Relaxed surfaces of Hf2Lu2O7 (Cm)

Miller indices refer to the conventional cell with roughly a = 10.3 Å, b = 7.3 Å, c = 8.8 Å, beta = 125.0°. A slab's termination, or an adsorbate's site, needn't be the most stable one. Unless it was free, the lattice is the bulk crystal's, which may come from another functional.

A (201) slab (16 Hf, 16 Lu and 56 O atoms), relaxed in r2SCAN with the first 38 atoms held:
88
Lattice="7.3611 0 0 3.6806 12.444 0 0 0 26.3806" pbc="T T F"
O 3.681 0.185 10.944
O 5.786 9.347 11.094
O 8.937 9.347 11.094
O 7.361 6.236 11.183
Hf 7.361 10.607 11.513
Lu 7.361 4.115 11.585
Lu 5.416 7.17 11.617
Lu 9.306 7.17 11.617
Hf 3.681 4.2 11.721
Hf 1.955 1.198 11.832
Hf 5.406 1.198 11.832
Lu 3.681 10.293 11.887
O 7.361 2.016 12.244
O 5.421 11.649 12.28
O 9.301 11.649 12.28
O 3.681 8.218 12.358
O 3.681 2.188 12.649
O 2.262 5.129 12.831
O 5.099 5.129 12.831
O 7.361 10.14 13.549
O 5.75 7.448 13.835
O 8.972 7.448 13.835
O 7.361 4.38 13.909
O 1.576 1.099 14.059
O 5.786 1.099 14.059
O 3.681 10.431 14.148
Hf 7.361 2.359 14.478
Lu 3.681 8.311 14.55
Lu 5.626 11.366 14.581
Lu 9.097 11.366 14.581
Hf 7.361 8.396 14.685
Hf 1.726 5.394 14.796
Hf 5.635 5.394 14.796
Lu 3.681 2.044 14.852
O 1.94 3.4 15.245
O 5.421 3.4 15.245
O 3.681 6.212 15.208
O 7.361 12.413 15.323
O 7.361 1.863 7.704
O 5.408 11.375 7.997
O 9.315 11.375 7.997
O 2.195 5.123 8.141
O 5.166 5.123 8.141
O 3.681 8.539 8.104
O 3.681 2.049 8.237
Hf 7.361 0.077 8.592
Hf 3.681 6.382 8.576
Lu 1.741 2.965 8.683
Lu 5.62 2.965 8.683
Lu 7.361 12.418 8.701
Lu 7.361 6.088 8.908
Hf 5.348 9.538 9.024
Hf 9.375 9.538 9.024
O 5.73 7.51 9.225
O 8.992 7.51 9.225
O 7.361 10.215 9.309
O 7.361 4.064 9.431
O 3.681 10.518 9.774
O 1.411 0.895 9.85
O 5.95 0.895 9.85
O 3.681 6.008 10.593
O 2.07 3.248 10.869
O 5.291 3.248 10.869
O 7.361 6.372 15.661
O 5.914 9.309 15.72
O 8.808 9.309 15.72
O 7.361 1.884 16.494
O 3.681 8.561 16.736
O 5.178 11.565 16.731
O 9.545 11.565 16.731
O 3.681 2.257 17.041
O 2.132 5.325 17.062
O 5.229 5.325 17.062
Hf 3.681 6.649 17.372
Lu 1.671 3.026 17.471
Lu 5.69 3.026 17.471
Lu 3.681 0.127 17.583
Hf 5.406 9.622 17.645
Hf 9.316 9.622 17.645
Hf 7.361 0.083 17.876
Lu 7.361 6.21 17.863
O 7.361 10.277 18.127
O 7.361 4.139 18.324
O 5.566 7.647 18.259
O 9.156 7.647 18.259
O 1.689 1.062 18.501
O 5.672 1.062 18.501
O 3.681 10.475 18.605

A (010) slab (12 Hf, 12 Lu and 42 O atoms), relaxed in r2SCAN:
66
Lattice="8.7651 0 0 -2.8741 8.4178 0 0 0 26.0829" pbc="T T F"
O -0.707 5.309 7.459
O 1.925 3.133 7.598
O 3.804 5.271 7.612
O 6.75 2.89 7.652
Lu 5.828 4.859 7.688
Hf 0.041 3.512 7.82
Hf 2.96 4.245 9.014
O 6.288 6.224 9.249
O 2.093 0.063 9.449
O -0.336 2.182 9.359
O 4.928 3.631 9.419
Lu -0.333 6.419 9.442
O 6.658 0.033 9.509
O 0.81 4.549 9.455
Hf 6.29 2.039 9.563
Lu -2.852 8.376 9.763
O 3.414 5.653 10.509
O 5.023 1.185 10.994
O 2.332 3.133 10.954
Hf 0.235 3.364 11.091
Lu 5.661 5.097 11.061
Lu 2.876 0.947 11.247
O 0.995 7.237 11.165
O 6.894 3.007 11.269
Hf 3.009 7.491 11.258
O -0.839 5.39 11.422
O 5.308 7.2 11.52
O 0.466 1.321 11.586
O 6.572 0.173 13.041
O 3.534 1.959 13.041
Lu 5.644 2.157 13.041
O 0.691 4.008 13.041
Lu 2.899 4.006 13.041
O 5.027 4.358 13.041
Hf 0.297 6.244 13.041
O 2.425 6.255 13.041
O -0.85 7.959 13.041
Hf -2.867 8.402 13.041
O 0.466 1.321 14.497
O 5.308 7.2 14.563
O -0.839 5.39 14.661
Lu 2.876 0.947 14.836
O 6.894 3.007 14.814
Hf 3.009 7.491 14.825
O 0.995 7.237 14.917
Hf 0.235 3.364 14.991
Lu 5.661 5.097 15.022
O 5.023 1.185 15.089
O 2.332 3.133 15.129
O 3.414 5.653 15.574
Lu -2.852 8.376 16.32
Hf 6.29 2.039 16.52
O 6.658 0.033 16.574
O 2.093 0.063 16.634
O 0.81 4.549 16.628
Lu -0.333 6.419 16.641
O -0.336 2.182 16.724
O 4.928 3.631 16.664
O 6.288 6.224 16.834
Hf 2.96 4.245 17.069
Hf 0.041 3.512 18.263
O 6.75 2.89 18.431
Lu 5.828 4.859 18.395
O 1.925 3.133 18.485
O 3.804 5.271 18.471
O -0.707 5.309 18.624

A (22-1) slab (16 Hf, 16 Lu and 56 O atoms), relaxed in r2SCAN with the first 41 atoms held:
88
Lattice="6.3196 0 0 0.1814 14.3631 0 0 0 26.2308" pbc="T T F"
O 5.383 1.836 10.788
O 2.103 11.061 10.836
O 5.559 12.714 10.761
O 2.128 3.878 10.997
O 5.164 5.298 10.977
O 2.3 6.844 11.297
Lu 1.117 1.831 11.452
Lu 4.293 0.093 11.554
Lu 4.226 3.41 11.631
Hf 0.89 5.389 11.635
Hf 4.264 7.212 11.639
Lu 1.33 9.011 11.622
Hf 4.284 11.079 11.66
Hf 1.114 12.569 11.821
O 3.639 9.142 12.104
O 6.23 7.354 12.213
O 6.234 10.689 12.197
O 3.074 1.637 12.441
O 3.209 12.703 12.445
O 0.087 0.17 12.586
O 0.133 3.504 12.627
O 3.953 6.823 13.604
O 4.156 3.852 13.828
O 1.292 5.505 13.753
O 1.298 8.99 13.78
O 4.362 11.032 13.989
O 1.079 12.453 13.969
O 4.535 13.998 14.289
Lu 3.352 8.985 14.444
Lu 0.208 7.247 14.545
Hf 6.317 0.003 14.631
Lu 3.383 1.802 14.614
Lu 0.141 10.565 14.623
Hf 3.125 12.543 14.626
Hf 6.337 3.87 14.652
Hf 3.167 5.36 14.813
O 5.692 1.934 15.096
O 1.964 0.146 15.205
O 1.968 3.481 15.189
O 5.261 5.494 15.437
O 5.308 8.791 15.433
O 6.161 7.036 7.666
O 3.146 9.028 7.711
O 0.073 3.866 8.012
O 3.221 5.484 8.039
O 6.368 11.128 7.952
O 3.152 12.549 8.04
O 0.261 14.008 8.161
Lu 5.274 9 8.375
Lu 2.122 7.319 8.587
Lu 2.137 10.627 8.644
Lu 5.481 1.881 8.691
Hf 5.294 5.563 8.67
Hf 5.154 12.521 8.703
Hf 2.203 14.283 8.731
Hf 2.049 3.994 8.887
O 1.456 1.9 9.114
O 3.949 3.295 9.142
O 4.014 0.232 9.194
O 0.937 8.91 9.494
O 0.941 5.623 9.569
O 4.377 7.451 9.605
O 4.392 10.696 9.646
O 1.905 14.02 10.604
O 2.153 7.363 15.65
O 2.322 10.638 15.565
O 6.193 13.995 16.607
O 3.566 12.593 16.666
O 3.425 1.746 16.775
O 6.279 11.004 16.756
O 6.363 3.76 16.91
O 3.074 5.295 16.864
Lu 2.2 3.305 17.498
Hf 2.213 10.979 17.548
Lu 2.303 0.007 17.608
Hf 5.14 5.242 17.596
Hf 2.239 7.186 17.611
Lu 5.487 9.133 17.615
Lu 5.386 1.797 17.7
Hf 5.429 12.652 17.806
O 4.225 7.319 18.049
O 1.44 9.051 17.982
O 0.569 6.245 18.11
O 1.127 1.634 18.319
O 4.084 10.602 18.305
O 1.251 12.519 18.421
O 4.302 3.696 18.528
O 4.484 14.207 18.642

A (20-3) slab (16 Hf, 16 Lu and 56 O atoms), relaxed in r2SCAN with the first 41 atoms held:
88
Lattice="7.3611 0 0 -3.6806 12.6269 0 0 0 25.8577" pbc="T T F"
O 3.681 8.206 10.609
O -1.576 11.446 10.641
O 1.576 11.446 10.641
O 2.07 5.299 10.837
O 5.292 5.299 10.837
O 0 2.058 10.852
Lu -1.736 7.478 11.338
Lu 1.736 7.478 11.338
Lu 3.681 10.376 11.256
Hf 3.681 4.175 11.435
Lu 0 4.331 11.402
Hf 1.726 0.877 11.499
Hf 5.635 0.877 11.499
Hf 0 10.62 11.68
O 2.262 2.813 11.925
O 5.099 2.813 11.925
O 3.681 0.209 12.126
O 0 6.422 12.067
O 3.681 12.395 12.148
O -1.94 9.542 12.394
O 1.94 9.542 12.394
O 0 3.98 13.531
O 3.681 4.643 13.463
O -2.105 7.221 13.562
O 2.105 7.221 13.562
O 1.611 1.074 13.759
O 5.75 1.074 13.759
O 0 10.46 13.774
Lu 0 6.151 14.178
Lu 3.681 0.106 14.323
Lu 1.945 3.252 14.26
Lu 5.416 3.252 14.26
Hf -1.726 9.278 14.421
Hf 1.726 9.278 14.421
Hf 3.681 12.577 14.357
Hf 3.681 6.394 14.602
O -2.262 11.214 14.847
O 2.262 11.214 14.847
O 3.681 2.196 14.989
O 3.681 8.61 15.048
O 0 8.17 15.07
O 0 12.465 7.703
O 1.668 3.209 7.797
O 5.693 3.209 7.797
O 0 0.383 7.865
O 3.681 5.982 7.909
O -1.606 9.536 7.914
O 1.606 9.536 7.914
Lu 3.681 1.922 8.267
Lu 3.681 8.478 8.456
Lu -1.917 11.742 8.473
Lu 1.917 11.742 8.473
Hf 0 8.513 8.552
Hf 0 2.235 8.667
Hf 2.031 5.042 8.739
Hf 5.33 5.042 8.739
O -1.442 7.04 8.926
O 1.442 7.04 8.926
O 0 4.504 9.248
O 3.681 10.546 9.156
O 3.681 3.867 9.401
O 2.037 1.19 9.512
O 5.325 1.19 9.512
O 0 8.849 10.56
O 1.726 5.336 15.292
O 5.635 5.336 15.292
O 0 0.444 16.285
O 1.57 3.022 16.435
O 5.791 3.022 16.435
O 0 12.388 16.509
O 3.681 6.349 16.629
O -1.58 9.447 16.752
O 1.58 9.447 16.752
Hf 0 8.143 17.142
Lu -2.039 11.755 17.111
Lu 2.039 11.755 17.111
Lu 3.681 1.949 17.21
Lu 3.681 8.607 17.239
Hf 1.909 4.993 17.256
Hf 5.453 4.993 17.256
Hf 0 2.145 17.579
O -1.405 6.9 17.816
O 1.405 6.9 17.816
O 3.681 4.114 17.923
O 3.681 10.648 17.948
O 0 4.295 18.053
O 1.705 1.069 18.171
O 5.656 1.069 18.171
